Relaxed surfaces of CaNi8Zn4 (I4/mmm)

Miller indices refer to the conventional cell with roughly a = 8.4 Å, c = 4.7 Å. A slab's termination, or an adsorbate's site, needn't be the most stable one. Unless it was free, the lattice is the bulk crystal's, which may come from another functional.

A (100) slab (3 Ca, 24 Ni and 12 Zn atoms), relaxed in r2SCAN with the first 13 atoms held:
39
Lattice="4.7743 0 0 0 8.2884 0 0 0 26.1974" pbc="T T F"
Zn 2.387 1.255 11.654
Ni 0 2.303 11.654
Ca 2.387 4.144 11.654
Ni 0 5.986 11.654
Zn 2.387 7.033 11.654
Zn 0 0 12.909
Ni 0 4.144 13.496
Ni 1.194 2.072 13.726
Ni 3.581 2.072 13.726
Ni 1.194 6.216 13.726
Ni 3.581 6.216 13.726
Ni 2.387 0 13.957
Zn 2.387 4.144 14.543
Ca 0 0 7.333
Ni 2.387 1.891 7.598
Zn 0 2.897 7.623
Zn 0 5.391 7.623
Ni 2.387 6.398 7.598
Zn 2.387 4.144 8.568
Ni 2.387 0 9.27
Ni 1.198 2.064 9.602
Ni 3.576 2.064 9.602
Ni 1.198 6.224 9.602
Ni 3.576 6.224 9.602
Ni 0 4.144 9.906
Zn 0 0 10.345
Ca 0 0 15.778
Ni 2.387 1.872 15.793
Zn 0 2.874 15.756
Zn 0 5.414 15.756
Ni 2.387 6.417 15.793
Zn 2.387 4.144 17.395
Ni 2.387 0 17.531
Ni 1.177 2.033 17.819
Ni 3.597 2.033 17.819
Ni 0 4.144 17.81
Ni 1.177 6.255 17.819
Ni 3.597 6.255 17.819
Zn 0 0 18.605

A (110) slab (2 Ca, 16 Ni and 8 Zn atoms), relaxed in r2SCAN with the first 11 atoms held:
26
Lattice="4.7743 0 0 2.3871 5.8608 0 0 0 25.4394" pbc="T T F"
Ni 1.194 0 10.44
Ni 3.581 0 10.44
Zn 2.387 2.043 11.328
Zn 4.774 3.818 11.328
Ni 4.774 1.302 12.069
Ni 2.387 4.559 12.069
Ca 2.387 0 13.371
Ni 1.194 2.93 13.371
Ni 3.581 2.93 13.371
Ni 4.774 1.302 14.673
Ni 2.387 4.559 14.673
Ca 0 0 7.369
Ni 1.194 2.93 7.608
Ni 3.581 2.93 7.608
Ni 2.387 1.341 8.871
Ni 4.774 4.52 8.871
Zn 4.774 1.993 9.551
Zn 2.387 3.867 9.551
Zn 2.387 2.1 15.401
Zn 4.774 3.761 15.401
Ni 1.2 0 16.311
Ni 3.575 0 16.311
Zn 4.774 1.912 17.355
Zn 2.387 3.949 17.355
Ni 2.387 1.541 17.702
Ni 4.774 4.32 17.702

A (101) slab (3 Ca, 24 Ni and 12 Zn atoms), relaxed in r2SCAN with the first 13 atoms held:
39
Lattice="6.3283 0 0 0.9005 6.2639 0 0 0 26.2818" pbc="T T F"
Ca 0 0 11.647
Ni 3.164 0 11.647
Zn 4.436 2.183 11.647
Ni 0.45 3.132 11.647
Zn 2.792 4.081 11.647
Ni 5.122 4.439 12.796
Zn 1.892 1.639 13.089
Ni 4.222 0.611 13.716
Ni 5.878 2.352 13.716
Ni 1.206 4.092 13.716
Ni 3.164 5.484 13.716
Zn 3.536 3.064 14.342
Ni 0.305 0.265 14.635
Ca 1.7 1.473 7.441
Ni 4.943 1.615 7.557
Zn 6.227 3.757 7.63
Ni 2.302 4.663 7.557
Zn 4.604 5.629 7.63
Ni 6.912 5.99 8.623
Zn 3.673 3.183 8.938
Ni 4.077 0.793 9.59
Ni 6.057 2.151 9.573
Ni 1.365 3.923 9.59
Ni 2.991 5.689 9.573
Zn 5.325 4.615 10.237
Ni 2.107 1.826 10.483
Zn 2.606 0.593 15.744
Zn 0.958 2.495 15.744
Ca 5.505 4.771 15.715
Ni 4.927 1.577 15.789
Ni 2.262 4.653 15.789
Ni 3.465 3.003 17.196
Ni 3.976 0.66 17.78
Ni 5.749 2.3 17.819
Ni 1.219 3.841 17.78
Ni 3.095 5.363 17.819
Zn 7.103 6.155 18.099
Zn 1.763 1.528 18.221
Ni 5.233 4.534 18.283

A (310) slab (4 Ca, 32 Ni and 16 Zn atoms), relaxed in r2SCAN with the first 21 atoms held:
52
Lattice="4.7743 0 0 2.3871 13.1051 0 0 0 25.1072" pbc="T T F"
Zn 2.387 2.501 10.528
Ni 2.387 9.902 10.568
Ni 4.774 3.495 10.859
Zn 4.774 0.914 11.322
Ca 2.387 5.242 11.442
Ni 3.581 11.795 11.442
Ni 5.968 11.795 11.442
Zn 4.774 9.571 11.561
Ni 4.774 6.989 12.024
Ni 2.387 0.582 12.316
Zn 2.387 7.983 12.355
Ni 1.194 2.621 12.752
Ni 3.581 2.621 12.752
Zn 2.387 10.364 13.149
Ni 4.774 4.66 13.189
Ni 4.774 11.358 13.48
Zn 4.774 8.777 13.943
Ca 0 0 14.063
Ni 1.194 6.553 14.063
Ni 3.581 6.553 14.063
Zn 2.387 4.328 14.182
Ni 1.193 0.02 7.633
Ni 3.581 0.02 7.633
Zn 4.774 7.49 8.023
Ni 2.387 1.973 8.225
Ni 2.387 8.509 8.275
Zn 4.774 1.871 8.649
Zn 2.387 6.137 8.599
Ca 4.774 10.467 8.593
Ni 1.209 3.983 8.878
Ni 3.565 3.983 8.878
Ni 2.387 12.292 9.459
Zn 2.387 0.058 9.776
Ni 4.774 5.794 9.831
Ni 3.584 7.866 10.152
Ni 5.964 7.866 10.152
Ni 2.387 1.756 14.626
Zn 4.774 2.755 14.899
Ni 2.387 8.414 15.018
Ni 3.583 10.484 15.352
Ni 5.966 10.484 15.352
Ni 4.774 12.571 15.699
Zn 4.774 5.183 15.751
Ni 2.387 5.937 16.027
Ni 1.183 1.329 16.606
Ni 3.591 1.329 16.606
Zn 2.387 3.543 16.759
Ca 4.774 7.903 16.846
Zn 2.387 12.253 16.897
Ni 4.774 3.324 17.187
Ni 2.387 9.853 17.23
Zn 4.774 10.855 17.485

A (111) slab (6 Ca, 48 Ni and 24 Zn atoms), relaxed in r2SCAN with the first 29 atoms held:
78
Lattice="9.5651 0 0 -2.383 9.2635 0 0 0 25.5641" pbc="T T F"
Zn 2.4 2.971 10.651
Zn 4.903 6.2 10.651
Ca 7.182 1.848 11.212
Zn 2.4 0.725 11.772
Zn 7.078 6.759 11.772
Ni 1.208 4.832 12.034
Ni 2.804 6.89 12.034
Ni -1.183 4.625 12.137
Ni 3.599 4.625 12.137
Ni -2.375 9.257 12.137
Ni 2.408 9.257 12.137
Ni 4.395 2.361 12.24
Ni 5.991 4.419 12.24
Zn 0.12 2.492 12.502
Zn 4.799 8.526 12.502
Ca 0.017 7.403 13.062
Zn 2.296 3.051 13.623
Zn 4.799 6.28 13.623
Ni 5.991 1.124 13.885
Ni 7.586 3.182 13.885
Ni 3.599 0.917 13.988
Ni 8.382 0.917 13.988
Ni 2.408 5.549 13.988
Ni 7.19 5.549 13.988
Ni 1.208 0.711 14.091
Ni 6.794 7.916 14.091
Zn 0.017 4.818 14.353
Zn 2.52 8.047 14.353
Ca 4.799 3.695 14.913
Ca 9.384 0.141 7.485
Zn -0.401 4.843 8.172
Zn 2.392 8.445 8.172
Ni 1.204 2.789 8.443
Ni 0.05 7.377 8.409
Ni 4.781 7.402 8.443
Ni 6.019 2.749 8.532
Ni 3.61 2.847 8.467
Ni 5.325 5.058 8.467
Ni 6.875 0.55 8.697
Ni 8.362 2.469 8.697
Zn 2.48 0.635 8.775
Zn 7.185 6.703 8.775
Ca 2.392 5.562 9.177
Zn 4.676 1.198 9.947
Zn 7.187 4.437 9.947
Ni 0.439 1.318 10.162
Ni 6.016 8.51 10.162
Ni 0.025 3.688 10.299
Ni 4.787 3.704 10.302
Ni -1.174 8.326 10.254
Ni 3.616 8.321 10.299
Ni -0.366 6.074 10.374
Ni 1.208 8.105 10.374
Zn 0.014 2.535 15.479
Zn 4.73 8.618 15.479
Ni -1.183 6.702 15.741
Ni 0.397 8.739 15.741
Ni 7.184 1.846 15.818
Ni 2.395 1.865 15.812
Ni 1.188 6.495 15.831
Ni 5.973 6.48 15.812
Ni 1.979 4.239 15.968
Ni 3.569 6.291 15.968
Zn 4.774 1.104 16.198
Zn 7.303 4.365 16.198
Ca -2.363 9.248 16.978
Ni 3.582 3.118 17.421
Zn 0.032 4.932 17.377
Ni 5.055 5.018 17.421
Zn 2.414 8.004 17.377
Ni 6.627 0.486 17.65
Ni 8.362 2.725 17.65
Ni 5.951 2.802 17.582
Ni 1.205 2.71 17.659
Ni 4.858 7.422 17.659
Ni -0.071 7.471 17.685
Zn 2.824 0.705 17.941
Zn 7.203 6.353 17.941

A (210) slab (6 Ca, 48 Ni and 24 Zn atoms), relaxed in r2SCAN with the first 31 atoms held:
78
Lattice="4.7743 0 0 0 18.5334 0 0 0 27.273" pbc="T T F"
Ni 2.387 16.886 11.32
Zn 2.387 14.265 11.413
Zn 2.387 8.144 11.582
Ni 0 4.736 11.937
Ca 0 0 12.143
Ni 0 13.797 12.35
Zn 2.387 10.389 12.705
Zn 2.387 4.268 12.874
Ni 2.387 1.647 12.967
Ni 1.194 6.487 13.07
Ni 3.581 6.487 13.07
Ni 1.194 15.753 13.07
Ni 3.581 15.753 13.07
Ni 0 11.326 13.173
Zn 0 8.705 13.266
Zn 0 2.584 13.435
Ni 2.387 17.71 13.79
Ca 2.387 12.973 13.997
Ni 2.387 8.237 14.203
Zn 0 4.829 14.558
Zn 0 17.241 14.727
Ni 0 14.621 14.82
Ni 1.194 0.927 14.923
Ni 3.581 0.927 14.923
Ni 1.194 10.193 14.923
Ni 3.581 10.193 14.923
Ni 2.387 5.766 15.027
Zn 2.387 3.145 15.119
Zn 2.387 15.557 15.289
Ni 0 12.15 15.644
Ca 0 7.413 15.85
Ni 1.191 13.851 7.657
Ni 3.583 13.851 7.657
Ca 0 11.059 8.274
Ni 0 15.716 8.528
Zn 2.387 15.58 8.875
Zn 2.387 2.72 9.078
Ni 2.387 12.76 9.327
Ni 1.191 8.401 9.439
Ni 3.583 8.401 9.439
Ni 1.174 17.628 9.436
Ni 3.6 17.628 9.436
Zn 0 1.278 9.458
Ni 0 3.679 9.47
Zn 0 13.612 9.777
Ca 2.387 5.591 10.069
Ni 2.387 10.291 10.151
Ni 2.387 0.771 10.617
Zn 0 15.93 10.906
Zn 0 9.884 11.002
Ni 1.198 2.779 11.237
Ni 3.577 2.779 11.237
Ni 0 7.302 11.162
Ni 1.194 12.04 11.235
Ni 3.58 12.04 11.235
Ni 0 2.629 16.138
Zn 2.387 17.837 16.431
Zn 2.387 11.635 16.586
Ni 2.387 9.056 16.655
Ni 0 0.036 16.78
Ni 1.196 4.633 16.756
Ni 3.578 4.633 16.756
Ni 1.2 13.909 16.786
Ni 3.575 13.909 16.786
Zn 0 10.058 17.077
Zn 0 16.091 17.17
Ni 2.387 6.652 17.399
Ni 2.387 15.775 17.663
Ca 2.387 1.867 17.868
Zn 0 12.459 18.373
Ni 0 3.749 18.528
Zn 0 6.169 18.537
Ni 1.178 8.371 18.556
Ni 3.596 8.371 18.556
Ni 2.387 12.898 18.6
Zn 2.387 4.697 18.922
Zn 2.387 10.498 19.022
Ni 0 10.299 19.397

A (100) slab (6 Ca, 48 Ni and 24 Zn atoms), relaxed in r2SCAN:
78
Lattice="4.7743 0 0 0 16.5768 0 0 0 27.4526" pbc="T T F"
Ca 0 16.56 7.401
Ni 2.387 1.986 7.623
Zn 0 3.014 7.674
Zn 0 13.536 7.732
Ni 2.387 14.572 7.664
Zn 2.387 4.179 8.647
Zn 2.387 12.397 8.72
Ni 2.387 16.569 9.306
Ni 1.19 2.055 9.606
Ni 3.584 2.055 9.606
Ni 1.214 6.173 9.584
Ni 3.56 6.173 9.584
Ni 2.387 8.297 9.617
Ni 1.211 10.413 9.64
Ni 3.564 10.413 9.64
Ni 1.192 14.513 9.653
Ni 3.582 14.513 9.653
Ni 0 4.138 9.908
Zn 0 8.287 9.935
Ni 0 12.443 9.99
Zn 0 0.002 10.381
Ca 2.387 4.141 11.616
Ni 0 6.003 11.604
Zn 2.387 1.249 11.664
Ni 0 2.277 11.673
Zn 2.387 7.017 11.656
Zn 2.387 9.558 11.69
Ni 0 10.575 11.665
Ca 2.387 12.439 11.707
Ni 0 14.316 11.724
Zn 2.387 15.324 11.703
Zn 0 8.289 12.789
Zn 0 -0.001 12.924
Ni 0 4.139 13.482
Ni 0 12.438 13.521
Ni 1.194 2.072 13.726
Ni 3.581 2.072 13.726
Ni 1.188 6.213 13.674
Ni 3.586 6.213 13.674
Ni 1.194 10.361 13.726
Ni 3.581 10.361 13.726
Ni 1.199 14.508 13.779
Ni 3.575 14.508 13.779
Ni 2.387 8.283 13.932
Ni 2.387 0.005 13.97
Zn 2.387 4.146 14.529
Zn 2.387 12.432 14.664
Zn 0 5.397 15.75
Ni 2.387 6.405 15.729
Ca 0 8.282 15.746
Ca 0 0.003 15.837
Ni 2.387 1.867 15.779
Zn 0 2.895 15.789
Ni 2.387 10.146 15.788
Zn 0 11.163 15.762
Zn 0 13.704 15.797
Ni 2.387 14.718 15.848
Zn 2.387 4.142 17.072
Ni 2.387 0.006 17.545
Ni 2.387 8.278 17.462
Zn 2.387 12.434 17.518
Ni 1.197 2.089 17.846
Ni 3.577 2.089 17.846
Ni 1.195 6.208 17.799
Ni 3.579 6.208 17.799
Ni 1.176 10.308 17.813
Ni 3.598 10.308 17.813
Ni 0 12.424 17.835
Ni 1.173 14.548 17.869
Ni 3.601 14.548 17.869
Ni 0 4.153 18.147
Zn 0 8.324 18.733
Zn 0 16.542 18.806
Zn 2.387 7.185 19.72
Zn 2.387 1.13 19.779
Ni 0 2.158 19.829
Ni 0 6.149 19.789
Ca 2.387 4.161 20.052
